Relaxed crystal structures

Mn(OH)Cl (P63mc), relaxed in r2SCAN+rVV10:
{"group": "P6_3mc", "cell": {"a": 3.474, "c": 10.119}, "sites": [["Mn", "2b", "1/3", "2/3", 0], ["O", "2a", 0, 0, 0.0757], ["H", "2a", 0, 0, 0.1716], ["Cl", "2b", "1/3", "2/3", 0.335]]}

Mn2O3(OH) (Pmn21), relaxed in r2SCAN+rVV10:
{"group": "Pmn2_1", "cell": {"a": 2.901, "b": 19.22, "c": 4.561}, "sites": [["Mn", "2a", 0, 0.055, 0.4884], ["Mn", "2a", 0, 0.3018, 0.0191], ["Mn", "2a", 0, 0.5562, 0.4295], ["Mn", "2a", 0, 0.8075, 0.04], ["O", "2a", 0, 0.1394, 0.7209], ["O", "2a", 0, 0.2321, 0.3473], ["O", "2a", 0, 0.3979, 0.7122], ["O", "2a", 0, 0.4809, 0.1497], ["O", "2a", 0, 0.6403, 0.6605], ["O", "2a", 0, 0.7425, 0.3248], ["O", "2a", 0, 0.8908, 0.7755], ["O", "2a", 0, 0.9837, 0.1981], ["H", "2a", 0, 0.4003, 0.4984], ["H", "2a", 0, 0.884, 0.5634]]}

Mn2O3(OH) (P21/m), relaxed in r2SCAN+rVV10:
{"group": "P2_1/m", "cell": {"a": 9.861, "b": 2.849, "c": 4.554, "beta": 88.59}, "sites": [["Mn", "2e", 0.8413, 0.25, 0.0233], ["Mn", "2e", 0.3756, 0.25, 0.4828], ["O", "2e", 0.2103, 0.25, 0.7267], ["O", "2e", 0.0663, 0.25, 0.2073], ["O", "2e", 0.6919, 0.25, 0.7319], ["O", "2e", 0.5466, 0.25, 0.2953], ["H", "2e", 0.1002, 0.25, 0.4094]]}

CoMnO3(OH) (Pm), relaxed in r2SCAN+rVV10:
{"group": "Pm", "cell": {"a": 4.617, "b": 2.824, "c": 4.192, "beta": 88.43}, "sites": [["Mn", "1a", 0, 0, 0], ["Co", "1b", 0.5146, 0.5, 0.5149], ["O", "1a", 0.3585, 0, 0.2633], ["O", "1a", 0.6611, 0, 0.7565], ["O", "1b", 0.1747, 0.5, 0.7759], ["O", "1b", 0.8432, 0.5, 0.2413], ["H", "1a", 0.4882, 0, 0.0597]]}

CoMnO3(OH) (P21), relaxed in r2SCAN+rVV10:
{"group": "P2_1", "cell": {"a": 4.188, "b": 4.567, "c": 5.669, "beta": 90.19}, "sites": [["Co", "2a", 0.7444, 0, 0.8738], ["Mn", "2a", 0.7468, 0.011, 0.3855], ["O", "2a", 0.993, 0.3517, 0.8749], ["O", "2a", 0.5015, 0.6531, 0.8744], ["O", "2a", 0.0183, 0.3388, 0.3751], ["O", "2a", 0.4895, 0.6641, 0.3745], ["H", "2a", 0.7887, 0.4851, 0.876]]}

CoMnO3(OH) (Pm), relaxed in r2SCAN+U:
{"group": "Pm", "cell": {"a": 4.637, "b": 2.845, "c": 4.223, "beta": 88.53}, "sites": [["Mn", "1a", 0, 0, 0], ["Co", "1b", 0.5149, 0.5, 0.515], ["O", "1a", 0.3584, 0, 0.2628], ["O", "1a", 0.6623, 0, 0.757], ["O", "1b", 0.1741, 0.5, 0.7775], ["O", "1b", 0.8439, 0.5, 0.2394], ["H", "1a", 0.4874, 0, 0.0622]]}

CoMn2O5(OH) (P21), relaxed in r2SCAN+rVV10:
{"group": "P2_1", "cell": {"a": 4.203, "b": 4.537, "c": 8.53, "beta": 90.12}, "sites": [["Co", "2a", 0.7437, 0, 0.9151], ["Mn", "2a", 0.7435, 0.0076, 0.2549], ["Mn", "2a", 0.7527, 0.0037, 0.5873], ["O", "2a", 0.9952, 0.3506, 0.9173], ["O", "2a", 0.5003, 0.6538, 0.9168], ["O", "2a", 0.0206, 0.335, 0.2502], ["O", "2a", 0.4812, 0.6697, 0.2502], ["O", "2a", 0.0264, 0.3342, 0.5823], ["O", "2a", 0.4758, 0.6728, 0.5824], ["H", "2a", 0.7931, 0.4847, 0.9176]]}

MnCrO3(OH) (P21), relaxed in r2SCAN+rVV10:
{"group": "P2_1", "cell": {"a": 4.272, "b": 4.689, "c": 5.769, "beta": 90.29}, "sites": [["Cr", "2a", 0.7386, 0, 0.8655], ["Mn", "2a", 0.7467, 0.0142, 0.3885], ["O", "2a", 0.9957, 0.3591, 0.869], ["O", "2a", 0.4944, 0.6546, 0.8696], ["O", "2a", 0.0141, 0.3395, 0.3806], ["O", "2a", 0.488, 0.6781, 0.382], ["H", "2a", 0.7994, 0.4851, 0.8654]]}

CoMn2O5(OH) (Pmn21), relaxed in r2SCAN+rVV10:
{"group": "Pmn2_1", "cell": {"a": 8.53, "b": 4.22, "c": 4.536}, "sites": [["Co", "2a", 0, 0.7447, 0], ["Mn", "4b", 0.3254, 0.7467, 0.0139], ["O", "2a", 0, 0.9948, 0.3521], ["O", "2a", 0, 0.4906, 0.6607], ["O", "4b", 0.3329, 0.0231, 0.3381], ["O", "4b", 0.3337, 0.4859, 0.6699], ["H", "2a", 0, 0.7977, 0.4841]]}
